Relaxed structures: P4/mmm NbIr(101) on Pm-3n Nb3Au(111)

7 cells of NbIr(101) on 2 of Nb3Au(111), with [12-1] along [10-1]; the film is strained by +0.4% and −2.5% in the plane and +0.9% along its normal. The learned potential PET-MAD placed the film on the substrate, for up to three pairs of terminations. DFT then relaxed up to 6 Å on each side of the interface, with the rest of the substrate held and the rest of the film rigid, and the same atoms of each slab alone.

The interface (16 Au, 42 Ir and 90 Nb atoms), relaxed in r2SCAN+rVV10:
148
Lattice="7.3587 0 0 0 12.7456 0 0 0 38.4" pbc="T T F"
Au 7.352 4.253 6.927
Au 3.672 10.625 6.927
Nb 1.726 0.169 7.606
Nb 6.346 1.427 7.609
Nb 2.949 4.786 7.608
Nb 5.405 6.542 7.606
Nb 2.666 7.8 7.609
Nb 6.628 11.159 7.608
Au 3.676 2.122 8.115
Au 7.355 8.495 8.115
Nb 0.849 2.538 8.941
Nb 5.444 4.368 8.942
Nb 1.059 5.843 8.942
Nb 4.528 8.911 8.941
Nb 1.765 10.741 8.942
Nb 4.738 12.216 8.942
Au 0.002 0 9.873
Au 3.681 6.373 9.873
Nb 2.783 0.534 10.372
Nb 5.501 2.143 10.373
Nb 2.748 3.698 10.375
Nb 6.462 6.907 10.372
Nb 1.822 8.516 10.373
Nb 6.428 10.07 10.375
Au 7.357 4.245 11.157
Au 3.677 10.618 11.157
Nb 5.471 0 11.951
Nb 0.944 1.63 11.955
Nb 4.62 4.74 11.955
Nb 1.792 6.373 11.951
Nb 4.623 8.002 11.955
Nb 0.941 11.113 11.955
Au 3.679 2.124 12.66
Au 0 8.497 12.66
Nb 6.386 2.621 13.395
Nb 1.877 4.245 13.425
Nb 6.421 5.872 13.426
Nb 2.728 8.962 13.38
Nb 5.598 10.621 13.413
Nb 2.742 12.272 13.421
Au 7.358 0.034 14.149
Au 3.697 6.339 14.183
Nb 4.64 0.565 14.949
Nb 1.833 2.134 14.949
Nb 0.959 6.956 14.882
Nb 5.525 8.43 14.9
Nb 0.934 10.107 14.914
Nb 4.56 3.71 14.973
Au 7.338 4.232 15.527
Au 3.703 10.574 15.475
Nb 6.484 11.183 16.422
Nb 1.708 0.035 16.472
Nb 2.77 4.91 16.524
Nb 2.796 7.888 16.524
Nb 6.61 1.549 16.64
Nb 5.379 6.391 16.641
Au 0.041 8.608 17.15
Au 3.528 2.103 17.152
Nb 4.476 12.312 17.537
Nb 0.51 5.984 17.624
Nb 5.509 3.846 17.74
Nb 4.746 9.115 17.765
Nb 2.017 10.565 17.761
Nb 1.182 3.225 17.996
Ir 7.298 12.418 18.756
Ir 5.181 1.541 19.345
Nb 4.027 6.23 19.432
Nb 1.859 8.048 19.49
Nb 2.566 0.621 19.643
Ir 3.363 3.514 19.628
Ir 6.567 7.31 19.621
Nb 6.863 9.989 19.636
Ir 1.467 5.391 19.838
Nb 6.193 4.607 20.04
Nb 4.676 11.59 19.988
Nb 0.23 2.019 20.055
Ir 4.26 8.882 20.212
Ir 2.096 10.694 20.228
Nb 4.154 2.25 21.918
Ir 2.662 6.916 21.95
Ir 0.498 8.76 21.927
Nb 6.104 0.533 22.062
Nb 2.018 4.122 22.129
Nb 0.056 5.977 22.129
Ir 1.544 1.434 22.203
Ir 4.619 4.997 22.153
Nb 5.343 7.583 22.165
Ir 5.677 10.469 22.165
Nb 0.758 11.588 22.2
Ir 3.512 12.325 22.196
Ir 6.752 3.236 22.28
Nb 3.019 9.541 22.401
Ir 4.695 0.853 24.474
Nb 7.323 1.764 24.474
Ir 2.592 2.674 24.474
Nb 5.22 3.584 24.474
Ir 0.49 4.495 24.474
Nb 3.118 5.405 24.474
Ir 5.746 6.316 24.474
Nb 1.015 7.226 24.474
Ir 3.643 8.136 24.474
Nb 6.271 9.047 24.474
Ir 1.541 9.957 24.474
Nb 4.169 10.868 24.474
Ir 6.797 11.778 24.474
Nb 2.067 12.688 24.474
Ir 0.554 0.32 26.789
Nb 3.182 1.231 26.789
Ir 5.81 2.141 26.789
Nb 1.079 3.051 26.789
Ir 3.707 3.962 26.789
Nb 6.335 4.872 26.789
Ir 1.605 5.783 26.789
Nb 4.233 6.693 26.789
Ir 6.861 7.603 26.789
Nb 2.131 8.514 26.789
Ir 4.759 9.424 26.789
Nb 0.028 10.335 26.789
Ir 2.656 11.245 26.789
Nb 5.284 12.155 26.789
Nb 6.413 0.721 29.055
Nb 4.311 2.541 29.055
Nb 2.208 4.362 29.055
Nb 0.106 6.183 29.055
Nb 5.362 8.004 29.055
Nb 3.259 9.825 29.055
Nb 1.157 11.645 29.055
Ir 1.658 1.6 29.228
Ir 6.914 3.421 29.228
Ir 4.811 5.241 29.228
Ir 2.709 7.062 29.228
Ir 0.606 8.883 29.228
Ir 5.863 10.704 29.228
Ir 3.76 12.525 29.228
Ir 5.433 1.708 31.326
Ir 3.331 3.528 31.326
Ir 1.228 5.349 31.326
Ir 6.484 7.17 31.326
Ir 4.382 8.991 31.326
Ir 2.279 10.812 31.326
Ir 0.177 12.632 31.326
Nb 2.803 0.793 31.49
Nb 0.701 2.614 31.49
Nb 5.957 4.434 31.49
Nb 3.854 6.255 31.49
Nb 1.752 8.076 31.49
Nb 7.008 9.897 31.49
Nb 4.905 11.718 31.49

The strained slab of P4/mmm NbIr(101) alone (42 Ir and 42 Nb atoms), relaxed in r2SCAN+rVV10:
84
Lattice="7.3587 0 0 0 12.7456 0 0 0 25.6" pbc="T T F"
Nb 2.497 0.485 6.877
Nb 0.394 2.305 6.877
Nb 5.65 4.126 6.877
Nb 3.548 5.947 6.877
Nb 1.445 7.768 6.877
Nb 6.701 9.589 6.877
Nb 4.599 11.409 6.877
Ir 5.112 1.371 7.122
Ir 3.01 3.192 7.122
Ir 0.907 5.013 7.122
Ir 6.163 6.834 7.122
Ir 4.061 8.654 7.122
Ir 1.959 10.475 7.122
Ir 7.215 12.296 7.122
Ir 1.542 1.501 9.167
Ir 6.798 3.322 9.167
Ir 4.696 5.143 9.167
Ir 2.593 6.963 9.167
Ir 0.491 8.784 9.167
Ir 5.747 10.605 9.167
Ir 3.644 12.426 9.167
Nb 6.269 0.59 9.372
Nb 4.167 2.411 9.372
Nb 2.064 4.232 9.372
Nb 7.32 6.053 9.372
Nb 5.218 7.873 9.372
Nb 3.115 9.694 9.372
Nb 1.013 11.515 9.372
Nb 2.112 0.043 11.608
Ir 4.74 0.954 11.608
Nb 0.01 1.864 11.608
Ir 2.638 2.774 11.608
Nb 5.266 3.685 11.608
Ir 0.535 4.595 11.608
Nb 3.163 5.506 11.608
Ir 5.792 6.416 11.608
Nb 1.061 7.326 11.608
Ir 3.689 8.237 11.608
Nb 6.317 9.147 11.608
Ir 1.587 10.058 11.608
Nb 4.215 10.968 11.608
Ir 6.843 11.878 11.608
Ir 0.599 0.421 13.924
Nb 3.227 1.331 13.924
Ir 5.856 2.241 13.924
Nb 1.125 3.152 13.924
Ir 3.753 4.062 13.924
Nb 6.381 4.973 13.924
Ir 1.651 5.883 13.924
Nb 4.279 6.793 13.924
Ir 6.907 7.704 13.924
Nb 2.176 8.614 13.924
Ir 4.804 9.525 13.924
Nb 0.074 10.435 13.924
Ir 2.702 11.345 13.924
Nb 5.33 12.256 13.924
Nb 6.459 0.821 16.189
Nb 4.356 2.642 16.189
Nb 2.254 4.463 16.189
Nb 0.151 6.283 16.189
Nb 5.407 8.104 16.189
Nb 3.305 9.925 16.189
Nb 1.202 11.746 16.189
Ir 1.703 1.7 16.363
Ir 6.96 3.521 16.363
Ir 4.857 5.342 16.363
Ir 2.755 7.163 16.363
Ir 0.652 8.983 16.363
Ir 5.908 10.804 16.363
Ir 3.806 12.625 16.363
Ir 5.479 1.808 18.46
Ir 3.376 3.629 18.46
Ir 1.274 5.45 18.46
Ir 6.53 7.27 18.46
Ir 4.428 9.091 18.46
Ir 2.325 10.912 18.46
Ir 0.223 12.733 18.46
Nb 2.849 0.893 18.625
Nb 0.746 2.714 18.625
Nb 6.002 4.535 18.625
Nb 3.9 6.356 18.625
Nb 1.797 8.177 18.625
Nb 7.054 9.997 18.625
Nb 4.951 11.818 18.625

The interface (16 Au, 42 Ir and 90 Nb atoms), relaxed in r2SCAN+rVV10:
148
Lattice="7.3587 0 0 0 12.7456 0 0 0 38.4" pbc="T T F"
Nb 1.69 0.19 7.105
Nb 6.349 1.379 7.108
Nb 2.992 4.811 7.105
Nb 5.37 6.562 7.105
Nb 2.67 7.751 7.108
Nb 6.671 11.184 7.105
Au 3.678 2.122 7.514
Au 7.357 8.495 7.514
Nb 0.806 2.604 8.33
Nb 5.523 4.37 8.331
Nb 1.026 5.776 8.33
Nb 4.485 8.977 8.33
Nb 1.844 10.743 8.331
Nb 4.706 12.149 8.33
Au 0.004 -0.001 9.356
Au 3.683 6.372 9.356
Nb 2.798 0.535 9.803
Nb 5.494 2.152 9.803
Nb 2.742 3.686 9.805
Nb 6.477 6.907 9.803
Nb 1.815 8.525 9.803
Nb 6.422 10.059 9.805
Au 7.356 4.245 10.61
Au 3.677 10.618 10.61
Nb 5.463 0.003 11.398
Nb 0.951 1.636 11.401
Nb 4.62 4.73 11.403
Nb 1.784 6.376 11.398
Nb 4.631 8.009 11.401
Nb 0.94 11.103 11.403
Au 3.679 2.124 12.104
Au 0 8.497 12.104
Nb 6.412 2.664 12.844
Nb 2.744 9.027 12.846
Nb 5.535 10.607 12.845
Nb 1.828 4.229 12.884
Nb 6.447 5.835 12.869
Nb 2.769 12.234 12.866
Au 7.347 0.011 13.639
Au 3.68 6.362 13.624
Nb 4.593 0.575 14.414
Nb 1.854 2.11 14.424
Nb 4.559 3.7 14.436
Nb 0.911 6.869 14.376
Nb 5.536 8.501 14.381
Nb 0.932 10.074 14.39
Au 7.338 4.205 15.119
Au 3.702 10.654 15.066
Nb 2.677 4.725 15.834
Nb 5.617 6.377 15.79
Nb 2.726 8.079 15.759
Nb 6.383 11.063 15.814
Nb 1.932 12.738 15.816
Nb 6.362 1.675 15.851
Au 3.664 2.099 16.789
Au 0.017 8.52 16.756
Nb 4.69 9.068 17.301
Nb 0.927 2.705 17.437
Nb 5.434 4.267 17.36
Nb 0.775 5.908 17.359
Nb 1.983 10.47 17.396
Nb 4.57 12.158 17.427
Au 3.623 6.46 17.684
Au 0.036 12.653 17.701
Ir 1.788 8.598 19.187
Nb 6.442 9.913 19.158
Nb 3.011 0.625 19.339
Nb 5.326 2.28 19.26
Ir 2.708 3.327 19.377
Ir 6.848 7.051 19.468
Ir 3.716 10.629 19.569
Nb 7.284 4.253 19.664
Ir 0.518 1.546 19.817
Ir 4.777 5.182 19.774
Nb 2.095 5.88 19.871
Nb 4.339 7.952 19.883
Nb 1.077 11.491 19.932
Ir 5.736 12.467 19.896
Ir 3.864 1.921 21.702
Nb 0.17 8.394 21.677
Nb 1.274 2.937 21.933
Ir 5.939 3.751 21.908
Ir 1.716 0.187 21.986
Nb 3.327 4.623 21.991
Ir 0.645 5.635 22.01
Nb 5.453 6.493 22.042
Ir 2.772 7.415 21.994
Ir 4.934 9.288 21.966
Nb 2.262 10.05 21.958
Ir 6.958 11.051 21.992
Nb 4.191 11.954 21.967
Nb 6.429 1.123 22.074
Ir 4.91 0.723 24.271
Nb 2.281 1.633 24.271
Ir 7.012 2.544 24.271
Nb 4.384 3.454 24.271
Ir 1.756 4.364 24.271
Nb 6.486 5.275 24.271
Ir 3.858 6.185 24.271
Nb 1.23 7.096 24.271
Ir 5.961 8.006 24.271
Nb 3.333 8.916 24.271
Ir 0.705 9.827 24.271
Nb 5.435 10.737 24.271
Ir 2.807 11.648 24.271
Nb 0.179 12.558 24.271
Nb 3.397 0.345 26.586
Ir 0.769 1.256 26.586
Nb 5.499 2.166 26.586
Ir 2.871 3.077 26.586
Nb 0.243 3.987 26.586
Ir 4.973 4.897 26.586
Nb 2.345 5.808 26.586
Ir 7.076 6.718 26.586
Nb 4.448 7.629 26.586
Ir 1.82 8.539 26.586
Nb 6.55 9.45 26.586
Ir 3.922 10.36 26.586
Nb 1.294 11.27 26.586
Ir 6.025 12.181 26.586
Nb 6.628 0.856 28.852
Nb 1.372 2.676 28.852
Nb 3.474 4.497 28.852
Nb 5.577 6.318 28.852
Nb 0.32 8.139 28.852
Nb 2.423 9.96 28.852
Nb 4.525 11.78 28.852
Ir 3.975 1.797 29.025
Ir 6.077 3.618 29.025
Ir 0.821 5.439 29.025
Ir 2.924 7.259 29.025
Ir 5.026 9.08 29.025
Ir 7.129 10.901 29.025
Ir 1.873 12.722 29.025
Ir 0.392 1.689 31.123
Ir 2.494 3.51 31.123
Ir 4.597 5.331 31.123
Ir 6.699 7.152 31.123
Ir 1.443 8.973 31.123
Ir 3.546 10.793 31.123
Ir 5.648 12.614 31.123
Nb 3.018 0.783 31.287
Nb 5.12 2.604 31.287
Nb 7.223 4.425 31.287
Nb 1.967 6.245 31.287
Nb 4.069 8.066 31.287
Nb 6.172 9.887 31.287
Nb 0.915 11.708 31.287
